Relaxed structures from a DFT study of these cases:
- interstitial Al in NiAl (Pm-3m)
- interstitial Ni in NiAl (Pm-3m)
- Al on Ni's site in NiAl (Pm-3m)
- Ni vacancy in NiAl (Pm-3m)
- Al vacancy in NiAl (Pm-3m)
- Ni on Al's site in NiAl (Pm-3m)

They can include metastable forms and reference structures, such as a clean host or a free molecule. Learned potentials proposed many of the starting structures, and made any amorphous part.

A periodic cell (Al107Ni108), relaxed in r2SCAN:
215
Lattice="8.5921 8.5921 8.5921 -8.5921 8.5921 -8.5921 -8.5921 -8.5921 8.5921" pbc="T T T"
Al -7.16 7.189 -7.16
Ni -8.589 5.731 -5.732
Ni -5.732 5.731 -5.732
Ni -5.744 8.608 -5.744
Al -10.024 4.298 -4.296
Al -7.16 4.298 -4.298
Al -4.296 4.298 -4.296
Al -7.16 7.17 -4.306
Al -4.307 7.171 -4.307
Al -4.306 10.024 -4.306
Ni -11.461 2.864 -2.859
Ni -8.593 2.865 -2.864
Ni -5.728 2.865 -2.864
Ni -2.859 2.864 -2.859
Ni -8.592 5.733 -2.869
Ni -5.728 5.733 -2.869
Ni -2.864 5.728 -2.864
Ni -5.732 8.596 -2.867
Ni -2.869 8.593 -2.869
Ni -2.869 11.456 -2.869
Al -12.898 1.432 -1.422
Al -10.026 1.432 -1.431
Al -7.16 1.432 -1.432
Al -4.294 1.432 -1.431
Al -1.422 1.432 -1.422
Al -10.026 4.296 -1.432
Al -7.16 4.299 -1.435
Al -4.294 4.296 -1.432
Al -1.421 4.285 -1.421
Al -7.16 7.162 -1.434
Al -4.296 7.16 -1.434
Al -1.432 7.158 -1.432
Al -4.298 10.024 -1.434
Al -1.435 10.024 -1.435
Al -1.432 12.89 -1.432
Ni -14.336 0.016 0.016
Ni -11.46 0.003 0.003
Ni -2.861 0.003 0.003
Ni 0.016 0.016 0.016
Ni 0.016 2.848 0.016
Ni -11.46 2.861 0.003
Ni -8.59 2.865 -0.001
Ni -5.73 2.865 -0.001
Ni -2.861 2.861 0.003
Ni -8.593 5.728 -0.001
Ni -5.728 5.728 -0.001
Ni -2.859 5.723 0
Ni 0.003 5.725 0.003
Ni -5.727 8.591 0.002
Ni -2.864 8.592 -0.001
Ni -0.001 8.594 -0.001
Ni -2.864 11.457 -0.001
Ni -0.001 11.454 -0.001
Ni 0.003 14.324 0.003
Al -12.898 -1.422 1.432
Al -10.026 -1.431 1.432
Al -7.16 -1.432 1.432
Al -4.294 -1.431 1.432
Al -1.422 -1.422 1.432
Al -12.917 1.432 1.432
Al -10.026 1.432 1.432
Al -7.16 1.432 1.432
Al -4.295 1.432 1.432
Al -1.403 1.432 1.432
Al -10.026 4.295 1.432
Al -7.16 4.296 1.432
Al -4.294 4.295 1.432
Al -1.422 4.286 1.432
Al 1.432 4.267 1.432
Al -7.16 7.16 1.432
Al -4.294 7.158 1.432
Al -1.431 7.158 1.432
Al 1.432 7.159 1.432
Al -4.296 10.024 1.432
Al -1.432 10.024 1.432
Al 1.432 10.024 1.432
Al -1.431 12.89 1.432
Al 1.432 12.89 1.432
Ni 0.016 0.016 2.848
Ni 0.016 2.848 2.848
Ni 2.848 2.848 2.848
Ni -11.461 -2.859 2.864
Ni -8.593 -2.864 2.865
Ni -5.728 -2.864 2.865
Ni -2.859 -2.859 2.864
Ni -11.46 0.003 2.861
Ni -8.59 -0.001 2.865
Ni -5.73 -0.001 2.865
Ni -2.861 0.003 2.861
Ni -11.46 2.861 2.861
Ni -8.59 2.865 2.865
Ni -5.73 2.865 2.865
Ni -2.861 2.861 2.861
Ni -8.593 5.728 2.865
Ni -5.728 5.728 2.865
Ni -2.859 5.723 2.864
Ni 0.003 5.725 2.861
Ni 2.861 5.725 2.861
Ni -5.727 8.591 2.862
Ni -2.864 8.592 2.865
Ni -0.001 8.594 2.865
Ni 2.865 8.594 2.865
Ni -2.864 11.457 2.865
Ni -0.001 11.454 2.865
Ni 2.865 11.454 2.865
Al -10.024 -4.296 4.298
Al -7.16 -4.298 4.298
Al -4.296 -4.296 4.298
Al -10.026 -1.432 4.296
Al -7.16 -1.435 4.299
Al -4.294 -1.432 4.296
Al -1.421 -1.421 4.285
Al -10.026 1.432 4.295
Al -7.16 1.432 4.296
Al -4.294 1.432 4.295
Al -1.422 1.432 4.286
Al 1.432 1.432 4.267
Al -10.026 4.296 4.296
Al -7.16 4.299 4.299
Al -4.294 4.296 4.296
Al -1.421 4.285 4.285
Al 1.432 4.286 4.286
Al 4.285 4.285 4.285
Al -7.16 7.162 4.298
Al -4.296 7.16 4.298
Al -1.432 7.158 4.296
Al 1.432 7.158 4.295
Al 4.296 7.158 4.296
Al -4.298 10.024 4.298
Al -1.435 10.024 4.299
Al 1.432 10.024 4.296
Al 4.299 10.024 4.299
Ni -8.589 -5.732 5.731
Ni -5.732 -5.732 5.731
Ni -8.592 -2.869 5.733
Ni -5.728 -2.869 5.733
Ni -2.864 -2.864 5.728
Ni -8.593 -0.001 5.728
Ni -5.728 -0.001 5.728
Ni -2.859 0 5.723
Ni 0.003 0.003 5.725
Ni -8.593 2.865 5.728
Ni -5.728 2.865 5.728
Ni -2.859 2.864 5.723
Ni 0.003 2.861 5.725
Ni 2.861 2.861 5.725
Ni -8.592 5.733 5.733
Ni -5.728 5.733 5.733
Ni -2.864 5.728 5.728
Ni 0 5.723 5.723
Ni 2.864 5.723 5.723
Ni 5.728 5.728 5.728
Ni -5.732 8.596 5.731
Ni -2.869 8.593 5.733
Ni -0.001 8.592 5.728
Ni 2.865 8.592 5.728
Ni 5.733 8.593 5.733
Al -7.16 -7.16 7.189
Al -7.16 -4.306 7.17
Al -4.307 -4.307 7.171
Al -7.16 -1.434 7.162
Al -4.296 -1.434 7.16
Al -1.432 -1.432 7.158
Al -7.16 1.432 7.16
Al -4.294 1.432 7.158
Al -1.431 1.432 7.158
Al 1.432 1.432 7.159
Al -7.16 4.298 7.162
Al -4.296 4.298 7.16
Al -1.432 4.296 7.158
Al 1.432 4.295 7.158
Al 4.296 4.296 7.158
Al -7.16 7.17 7.17
Al -4.307 7.171 7.171
Al -1.434 7.16 7.16
Al 1.432 7.158 7.158
Al 4.298 7.16 7.16
Al 7.171 7.171 7.171
Ni -5.744 -5.744 8.608
Ni -5.732 -2.867 8.596
Ni -2.869 -2.869 8.593
Ni -5.727 0.002 8.591
Ni -2.864 -0.001 8.592
Ni -0.001 -0.001 8.594
Ni -5.727 2.862 8.591
Ni -2.864 2.865 8.592
Ni -0.001 2.865 8.594
Ni 2.865 2.865 8.594
Ni -5.732 5.731 8.596
Ni -2.869 5.733 8.593
Ni -0.001 5.728 8.592
Ni 2.865 5.728 8.592
Ni 5.733 5.733 8.593
Ni 0.002 8.591 8.591
Ni 2.862 8.591 8.591
Al -4.306 -4.306 10.024
Al -4.298 -1.434 10.024
Al -1.435 -1.435 10.024
Al -4.296 1.432 10.024
Al -1.432 1.432 10.024
Al 1.432 1.432 10.024
Al -4.298 4.298 10.024
Al -1.435 4.299 10.024
Al 1.432 4.296 10.024
Al 4.299 4.299 10.024
Ni -2.869 -2.869 11.456
Ni -2.864 -0.001 11.457
Ni -0.001 -0.001 11.454
Ni -2.864 2.865 11.457
Ni -0.001 2.865 11.454
Ni 2.865 2.865 11.454
Al -1.432 -1.432 12.89
Al -1.431 1.432 12.89
Al 1.432 1.432 12.89
Ni 0.003 0.003 14.324

A periodic cell (Al107Ni109), relaxed in r2SCAN:
216
Lattice="8.5921 8.5921 8.5921 -8.5921 8.5921 -8.5921 -8.5921 -8.5921 8.5921" pbc="T T T"
Al -7.16 7.221 -7.16
Ni -8.586 5.735 -5.735
Ni -5.735 5.735 -5.735
Ni -5.718 8.582 -5.718
Al -10.022 4.299 -4.299
Al -7.16 4.298 -4.297
Al -4.299 4.299 -4.299
Al -7.16 7.157 -4.293
Al -4.299 7.163 -4.299
Al -4.293 10.024 -4.293
Ni -11.454 2.866 -2.866
Ni -8.592 2.864 -2.864
Ni -5.728 2.864 -2.864
Ni -2.866 2.866 -2.866
Ni -8.594 5.726 -2.862
Ni -5.726 5.726 -2.862
Ni -2.864 5.728 -2.864
Ni -5.735 8.599 -2.871
Ni -2.862 8.59 -2.862
Ni -2.862 11.458 -2.862
Al -10.026 1.432 -1.431
Al -7.16 1.432 -1.432
Al -4.295 1.432 -1.431
Al -10.027 4.293 -1.429
Al -7.16 4.295 -1.431
Al -4.294 4.293 -1.429
Al -1.429 4.293 -1.429
Al -7.16 7.161 -1.434
Al -4.299 7.163 -1.435
Al -1.429 7.158 -1.429
Al -4.297 10.024 -1.434
Al -1.431 10.024 -1.431
Al -1.429 12.891 -1.429
Ni -11.463 0.006 0.006
Ni -8.594 0.001 0.001
Ni -5.726 0.001 0.001
Ni -2.858 0.006 0.006
Ni -11.463 2.858 0.006
Ni -8.594 2.863 0.001
Ni -5.726 2.863 0.001
Ni -2.858 2.858 0.006
Ni -0.01 2.874 -0.01
Ni -8.592 5.728 0
Ni -5.728 5.728 0
Ni -2.866 5.731 -0.002
Ni 0.006 5.722 0.006
Ni -5.73 8.594 -0.002
Ni -2.864 8.592 0
Ni 0.001 8.59 0.001
Ni -2.864 11.456 0
Ni 0.001 11.458 0.001
Ni 0.006 14.327 0.006
Al -10.026 -1.431 1.432
Al -7.16 -1.432 1.432
Al -4.295 -1.431 1.432
Al -12.949 1.432 1.432
Al -10.03 1.432 1.432
Al -7.16 1.432 1.432
Al -4.29 1.432 1.432
Al -1.372 1.432 1.432
Ni 1.432 1.432 1.432
Al 1.432 4.236 1.432
Al -10.026 4.296 1.432
Al -7.16 4.296 1.432
Al -4.295 4.296 1.432
Al -1.435 4.299 1.432
Al -7.16 7.16 1.432
Al -4.297 7.161 1.432
Al -1.431 7.159 1.432
Al 1.432 7.154 1.432
Al -4.296 10.024 1.432
Al -1.432 10.024 1.432
Al 1.432 10.024 1.432
Al -1.431 12.89 1.432
Al 1.432 12.894 1.432
Ni -11.454 -2.866 2.866
Ni -8.592 -2.864 2.864
Ni -5.728 -2.864 2.864
Ni -2.866 -2.866 2.866
Ni -11.463 0.006 2.858
Ni -8.594 0.001 2.863
Ni -5.726 0.001 2.863
Ni -2.858 0.006 2.858
Ni -0.01 -0.01 2.874
Ni -11.463 2.858 2.858
Ni -8.594 2.863 2.863
Ni -5.726 2.863 2.863
Ni -2.858 2.858 2.858
Ni -0.01 2.874 2.874
Ni 2.874 2.874 2.874
Ni -8.592 5.728 2.864
Ni -5.728 5.728 2.864
Ni -2.866 5.731 2.866
Ni 0.006 5.722 2.858
Ni 2.858 5.722 2.858
Ni -5.73 8.594 2.866
Ni -2.864 8.592 2.864
Ni 0.001 8.59 2.863
Ni 2.863 8.59 2.863
Ni -2.864 11.456 2.864
Ni 0.001 11.458 2.863
Ni 2.863 11.458 2.863
Al 1.432 1.432 4.236
Al -10.022 -4.299 4.299
Al -7.16 -4.297 4.298
Al -4.299 -4.299 4.299
Al -10.027 -1.429 4.293
Al -7.16 -1.431 4.295
Al -4.294 -1.429 4.293
Al -1.429 -1.429 4.293
Al -10.026 1.432 4.296
Al -7.16 1.432 4.296
Al -4.295 1.432 4.296
Al -1.435 1.432 4.299
Al -10.027 4.293 4.293
Al -7.16 4.295 4.295
Al -4.294 4.293 4.293
Al -1.429 4.293 4.293
Al 1.432 4.299 4.299
Al 4.293 4.293 4.293
Al -7.16 7.161 4.298
Al -4.299 7.163 4.299
Al -1.429 7.158 4.293
Al 1.432 7.159 4.296
Al 4.293 7.158 4.293
Al -4.297 10.024 4.298
Al -1.431 10.024 4.295
Al 1.432 10.024 4.296
Al 4.295 10.024 4.295
Ni -8.586 -5.735 5.735
Ni -5.735 -5.735 5.735
Ni -8.594 -2.862 5.726
Ni -5.726 -2.862 5.726
Ni -2.864 -2.864 5.728
Ni -8.592 0 5.728
Ni -5.728 0 5.728
Ni -2.866 -0.002 5.731
Ni 0.006 0.006 5.722
Ni -8.592 2.864 5.728
Ni -5.728 2.864 5.728
Ni -2.866 2.866 5.731
Ni 0.006 2.858 5.722
Ni 2.858 2.858 5.722
Ni -8.594 5.726 5.726
Ni -5.726 5.726 5.726
Ni -2.864 5.728 5.728
Ni -0.002 5.731 5.731
Ni 2.866 5.731 5.731
Ni 5.728 5.728 5.728
Ni -5.735 8.599 5.735
Ni -2.862 8.59 5.726
Ni 0 8.592 5.728
Ni 2.864 8.592 5.728
Ni 5.726 8.59 5.726
Al -7.16 -7.16 7.221
Al -7.16 -4.293 7.157
Al -4.299 -4.299 7.163
Al -7.16 -1.434 7.161
Al -4.299 -1.435 7.163
Al -1.429 -1.429 7.158
Al -7.16 1.432 7.16
Al -4.297 1.432 7.161
Al -1.431 1.432 7.159
Al 1.432 1.432 7.154
Al -7.16 4.298 7.161
Al -4.299 4.299 7.163
Al -1.429 4.293 7.158
Al 1.432 4.296 7.159
Al 4.293 4.293 7.158
Al -7.16 7.157 7.157
Al -4.299 7.163 7.163
Al -1.435 7.163 7.163
Al 1.432 7.161 7.161
Al 4.299 7.163 7.163
Al 7.163 7.163 7.163
Al -4.293 10.024 7.157
Al 7.157 10.024 7.157
Ni -5.718 -5.718 8.582
Ni -5.735 -2.871 8.599
Ni -2.862 -2.862 8.59
Ni -5.73 -0.002 8.594
Ni -2.864 0 8.592
Ni 0.001 0.001 8.59
Ni -5.73 2.866 8.594
Ni -2.864 2.864 8.592
Ni 0.001 2.863 8.59
Ni 2.863 2.863 8.59
Ni -5.735 5.735 8.599
Ni -2.862 5.726 8.59
Ni 0 5.728 8.592
Ni 2.864 5.728 8.592
Ni 5.726 5.726 8.59
Ni -5.718 8.582 8.582
Ni 8.582 8.582 8.582
Al -4.293 -4.293 10.024
Al -4.297 -1.434 10.024
Al -1.431 -1.431 10.024
Al -4.296 1.432 10.024
Al -1.432 1.432 10.024
Al 1.432 1.432 10.024
Al -4.297 4.298 10.024
Al -1.431 4.295 10.024
Al 1.432 4.296 10.024
Al 4.295 4.295 10.024
Al -4.293 7.157 10.024
Al 7.157 7.157 10.024
Ni -2.862 -2.862 11.458
Ni -2.864 0 11.456
Ni 0.001 0.001 11.458
Ni -2.864 2.864 11.456
Ni 0.001 2.863 11.458
Ni 2.863 2.863 11.458
Al -1.429 -1.429 12.891
Al -1.431 1.432 12.89
Al 1.432 1.432 12.894
Ni 0.006 0.006 14.327

A periodic cell (Al109Ni107), relaxed in r2SCAN:
216
Lattice="8.5921 8.5921 8.5921 -8.5921 8.5921 -8.5921 -8.5921 -8.5921 8.5921" pbc="T T T"
Al -7.093 7.093 -7.093
Ni -8.592 5.715 -5.715
Ni -5.702 5.702 -5.702
Ni -5.715 8.592 -5.715
Al -10.024 4.29 -4.29
Al -7.16 4.29 -4.29
Al -4.296 4.296 -4.296
Al -7.163 7.163 -4.293
Al -4.29 7.16 -4.29
Al -4.29 10.024 -4.29
Ni -11.456 2.862 -2.862
Ni -8.592 2.86 -2.86
Ni -5.728 2.862 -2.862
Ni -2.89 2.89 -2.89
Ni -8.592 5.73 -2.868
Ni -5.73 5.73 -2.864
Ni -2.862 5.728 -2.862
Ni -5.73 8.592 -2.868
Ni -2.86 8.592 -2.86
Ni -2.862 11.456 -2.862
Al -1.499 1.499 -1.499
Al -12.885 1.43 -1.43
Al -10.024 1.431 -1.431
Al -7.16 1.431 -1.431
Al -4.299 1.43 -1.43
Al -10.023 4.296 -1.431
Al -7.161 4.296 -1.431
Al -4.302 4.302 -1.432
Al -1.43 4.299 -1.43
Al -7.161 7.161 -1.432
Al -4.296 7.161 -1.431
Al -1.431 7.16 -1.431
Al -4.296 10.023 -1.431
Al -1.431 10.024 -1.431
Al -1.43 12.885 -1.43
Ni -14.386 0 0
Ni -11.457 0 0
Ni -8.592 0 0
Ni -5.727 0 0
Ni -2.798 0 0
Al 0 0 0
Ni 0 2.798 0
Ni -11.46 2.862 0
Ni -8.592 2.863 0
Ni -5.724 2.862 0
Ni -2.877 2.877 0
Ni -8.592 5.729 0
Ni -5.732 5.732 0
Ni -2.862 5.724 0
Ni 0 5.727 0
Ni -5.729 8.592 0
Ni -2.863 8.592 0
Ni 0 8.592 0
Ni -2.862 11.46 0
Ni 0 11.457 0
Ni 0 14.386 0
Al -12.885 -1.43 1.43
Al -10.024 -1.431 1.431
Al -7.16 -1.431 1.431
Al -4.299 -1.43 1.43
Al -12.885 1.43 1.43
Al -10.024 1.431 1.431
Al -7.16 1.431 1.431
Al -4.299 1.43 1.43
Al -10.023 4.296 1.431
Al -7.161 4.296 1.431
Al -4.302 4.302 1.432
Al -1.43 4.299 1.43
Al 1.43 4.299 1.43
Al -7.161 7.161 1.432
Al -4.296 7.161 1.431
Al -1.431 7.16 1.431
Al 1.431 7.16 1.431
Al -4.296 10.023 1.431
Al -1.431 10.024 1.431
Al 1.431 10.024 1.431
Al -1.43 12.885 1.43
Al 1.43 12.885 1.43
Al -1.499 -1.499 1.499
Al -1.499 1.499 1.499
Al 1.499 1.499 1.499
Ni 0 0 2.798
Ni -11.456 -2.862 2.862
Ni -8.592 -2.86 2.86
Ni -5.728 -2.862 2.862
Ni -2.89 -2.89 2.89
Ni -11.46 0 2.862
Ni -8.592 0 2.863
Ni -5.724 0 2.862
Ni -2.877 0 2.877
Ni -11.456 2.862 2.862
Ni -8.592 2.86 2.86
Ni -5.728 2.862 2.862
Ni -2.89 2.89 2.89
Ni 0 2.877 2.877
Ni 2.89 2.89 2.89
Ni -8.592 5.73 2.868
Ni -5.73 5.73 2.864
Ni -2.862 5.728 2.862
Ni 0 5.724 2.862
Ni 2.862 5.728 2.862
Ni -5.73 8.592 2.868
Ni -2.86 8.592 2.86
Ni 0 8.592 2.863
Ni 2.86 8.592 2.86
Ni -2.862 11.456 2.862
Ni 0 11.46 2.862
Ni 2.862 11.456 2.862
Al -10.024 -4.29 4.29
Al -7.16 -4.29 4.29
Al -4.296 -4.296 4.296
Al -10.023 -1.431 4.296
Al -7.161 -1.431 4.296
Al -4.302 -1.432 4.302
Al -1.43 -1.43 4.299
Al -10.023 1.431 4.296
Al -7.161 1.431 4.296
Al -4.302 1.432 4.302
Al -1.43 1.43 4.299
Al 1.43 1.43 4.299
Al -10.024 4.29 4.29
Al -7.16 4.29 4.29
Al -4.296 4.296 4.296
Al -1.432 4.302 4.302
Al 1.432 4.302 4.302
Al 4.296 4.296 4.296
Al -7.163 7.163 4.293
Al -4.29 7.16 4.29
Al -1.431 7.161 4.296
Al 1.431 7.161 4.296
Al 4.29 7.16 4.29
Al -4.29 10.024 4.29
Al -1.431 10.023 4.296
Al 1.431 10.023 4.296
Al 4.29 10.024 4.29
Ni -8.592 -5.715 5.715
Ni -5.702 -5.702 5.702
Ni -8.592 -2.868 5.73
Ni -5.73 -2.864 5.73
Ni -2.862 -2.862 5.728
Ni -8.592 0 5.729
Ni -5.732 0 5.732
Ni -2.862 0 5.724
Ni 0 0 5.727
Ni -8.592 2.868 5.73
Ni -5.73 2.864 5.73
Ni -2.862 2.862 5.728
Ni 0 2.862 5.724
Ni 2.862 2.862 5.728
Ni -8.592 5.715 5.715
Ni -5.702 5.702 5.702
Ni -2.864 5.73 5.73
Ni 0 5.732 5.732
Ni 2.864 5.73 5.73
Ni 5.702 5.702 5.702
Ni -5.715 8.592 5.715
Ni -2.868 8.592 5.73
Ni 0 8.592 5.729
Ni 2.868 8.592 5.73
Ni 5.715 8.592 5.715
Al -7.093 -7.093 7.093
Al -7.093 7.093 7.093
Al 7.093 7.093 7.093
Al -7.163 -4.293 7.163
Al -4.29 -4.29 7.16
Al -7.161 -1.432 7.161
Al -4.296 -1.431 7.161
Al -1.431 -1.431 7.16
Al -7.161 1.432 7.161
Al -4.296 1.431 7.161
Al -1.431 1.431 7.16
Al 1.431 1.431 7.16
Al -7.163 4.293 7.163
Al -4.29 4.29 7.16
Al -1.431 4.296 7.161
Al 1.431 4.296 7.161
Al 4.29 4.29 7.16
Al -4.293 7.163 7.163
Al -1.432 7.161 7.161
Al 1.432 7.161 7.161
Al 4.293 7.163 7.163
Ni -5.715 -5.715 8.592
Ni -5.73 -2.868 8.592
Ni -2.86 -2.86 8.592
Ni -5.729 0 8.592
Ni -2.863 0 8.592
Ni 0 0 8.592
Ni -5.73 2.868 8.592
Ni -2.86 2.86 8.592
Ni 0 2.863 8.592
Ni 2.86 2.86 8.592
Ni -5.715 5.715 8.592
Ni -2.868 5.73 8.592
Ni 0 5.729 8.592
Ni 2.868 5.73 8.592
Ni 5.715 5.715 8.592
Al -4.29 -4.29 10.024
Al -4.296 -1.431 10.023
Al -1.431 -1.431 10.024
Al -4.296 1.431 10.023
Al -1.431 1.431 10.024
Al 1.431 1.431 10.024
Al -4.29 4.29 10.024
Al -1.431 4.296 10.023
Al 1.431 4.296 10.023
Al 4.29 4.29 10.024
Ni -2.862 -2.862 11.456
Ni -2.862 0 11.46
Ni 0 0 11.457
Ni -2.862 2.862 11.456
Ni 0 2.862 11.46
Ni 2.862 2.862 11.456
Al -1.43 -1.43 12.885
Al -1.43 1.43 12.885
Al 1.43 1.43 12.885
Ni 0 0 14.386
